Relaxed surfaces of TaTi4N5 (R3m)

Miller indices refer to the conventional cell with roughly a = 3.0 Å, c = 38.0 Å. A slab's termination, or an adsorbate's site, needn't be the most stable one. Unless it was free, the lattice is the bulk crystal's, which may come from another functional.

A (01-18) slab (25 N, 5 Ta and 20 Ti atoms), relaxed in r2SCAN with the first 18 atoms held:
50
Lattice="2.9815 0 0 0 14.4148 0 0 0 25.3895" pbc="T T F"
N 1.491 14.071 10.688
Ti 0 12.632 10.885
N 1.491 11.088 11.025
Ta 0 9.486 11.134
N 0 7.451 11.987
Ti 1.491 5.82 12.08
N 0 4.388 12.281
Ti 1.491 2.924 12.465
N 0 1.411 12.621
Ti 1.491 14.317 12.781
N 0 12.837 12.956
Ti 1.491 11.399 13.154
N 0 9.854 13.293
Ta 1.491 8.253 13.403
Ti 0 4.587 14.348
N 1.491 6.218 14.255
N 1.491 3.155 14.549
Ti 0 1.691 14.733
N 0 6.827 7.695
Ti 1.491 8.305 7.713
N 0 9.737 7.693
N 0 3.859 8.042
Ti 1.491 5.368 8.04
N 0 0.909 8.358
Ti 1.491 2.396 8.372
N 0 12.359 8.742
Ti 1.491 13.891 8.701
Ta 1.491 10.752 8.847
N 1.491 8.665 9.741
Ti 0 7.033 9.843
N 1.491 5.607 10.024
Ti 0 4.171 10.196
N 1.491 2.644 10.34
Ti 0 1.121 10.531
N 1.491 0.168 14.908
Ti 0 13.062 15.065
N 1.491 11.611 15.216
Ti 0 10.193 15.409
Ta 0 7.02 15.644
N 1.491 8.619 15.569
N 0 4.991 16.534
Ti 1.491 3.277 16.604
Ti 1.491 0.379 16.888
N 0 1.884 16.881
Ti 1.491 11.85 17.216
N 0 13.342 17.223
Ti 1.491 8.906 17.549
N 0 10.358 17.569
Ta 1.491 5.915 17.821
N 0 7.412 17.866

A (0 1 -1 11) slab (25 N, 5 Ta and 20 Ti atoms), relaxed in r2SCAN with the first 10 atoms held:
50
Lattice="2.9815 0 0 1.4908 15.8118 0 0 0 23.7241" pbc="T T F"
Ta 1.491 12.724 11.586
N 2.982 14.325 11.708
Ti 2.982 0.061 11.791
N 1.491 1.513 11.802
Ti 2.982 3.003 11.841
N 1.491 4.519 11.899
Ti 2.982 6.039 11.961
N 1.491 7.514 11.99
Ti 2.982 8.96 11.996
N 1.491 10.588 12.138
N 1.491 1.64 7.44
Ta 2.982 0.097 7.627
N 1.491 4.648 7.628
Ti 2.982 3.121 7.722
N 1.491 7.609 7.708
Ti 2.982 6.142 7.827
N 1.491 10.648 7.761
Ti 2.982 9.136 7.919
Ti 2.982 12.049 7.971
N 1.491 13.689 8.07
Ta 2.982 14.26 9.54
N 2.982 0.066 9.668
Ti 1.491 1.619 9.664
N 2.982 3.071 9.742
Ti 1.491 4.552 9.79
N 2.982 6.078 9.809
Ti 1.491 7.603 9.89
N 2.982 9.059 9.921
Ti 1.491 10.505 9.931
N 2.982 12.127 10.046
Ta 2.982 11.163 13.66
N 1.491 12.758 13.801
Ti 1.491 1.443 13.948
Ti 2.982 14.347 13.863
N 1.491 15.788 13.869
N 2.982 2.974 13.984
Ti 1.491 4.502 14.017
N 2.982 5.976 14.049
Ti 1.491 7.407 14.076
N 2.982 9.061 14.182
Ta 1.491 9.601 15.67
Ti 1.491 12.736 15.803
N 2.982 11.159 15.914
Ti 1.491 15.747 15.888
Ti 2.982 2.949 15.977
Ti 2.982 6.004 16.05
N 2.982 14.181 16.017
N 1.491 1.438 16.109
N 1.491 7.475 16.124
N 1.491 4.459 16.179

A (01-15) slab (25 N, 5 Ta and 20 Ti atoms), relaxed in r2SCAN with the first 19 atoms held:
50
Lattice="2.9815 0 0 1.4908 13.3752 0 0 0 28.0149" pbc="T T F"
N 1.491 6.535 11.971
N 1.491 12.007 12.013
Ti 2.982 4.943 12.34
Ti 2.982 10.623 12.452
N 1.491 3.566 12.781
N 1.491 9.125 12.851
Ti 2.982 2.155 13.21
Ta 2.982 7.565 13.231
N 1.491 0.69 13.621
Ti 1.491 12.605 14.034
N 2.982 5.704 14.416
N 2.982 11.176 14.458
Ti 1.491 4.112 14.784
Ti 1.491 9.792 14.896
N 2.982 2.735 15.225
N 2.982 8.294 15.296
Ti 1.491 1.324 15.655
Ta 1.491 6.734 15.675
N 1.491 13.234 16.066
Ti 2.982 6.52 7.803
N 1.491 5.204 7.871
Ti 2.982 3.794 8.454
N 1.491 2.311 8.709
Ti 2.982 0.935 9.261
N 2.982 12.839 9.506
N 2.982 7.287 9.617
Ti 1.491 5.768 9.984
Ti 1.491 11.473 10.086
N 2.982 4.346 10.373
N 2.982 9.986 10.387
Ti 1.491 2.961 10.799
Ta 1.491 8.446 10.762
N 2.982 1.498 11.162
Ti 1.491 0.049 11.608
Ti 2.982 11.758 16.489
N 1.491 4.867 16.846
N 1.491 10.356 16.888
Ti 2.982 8.989 17.312
Ti 2.982 3.213 17.384
N 1.491 1.837 17.733
N 1.491 7.488 17.734
Ti 2.982 0.389 17.992
Ta 2.982 5.928 18.059
N 2.982 12.386 18.568
Ti 1.491 10.915 18.822
N 2.982 4.161 19.27
N 2.982 9.517 19.412
Ti 1.491 8.082 19.647
N 2.982 6.654 20.211
Ta 1.491 5.154 20.323
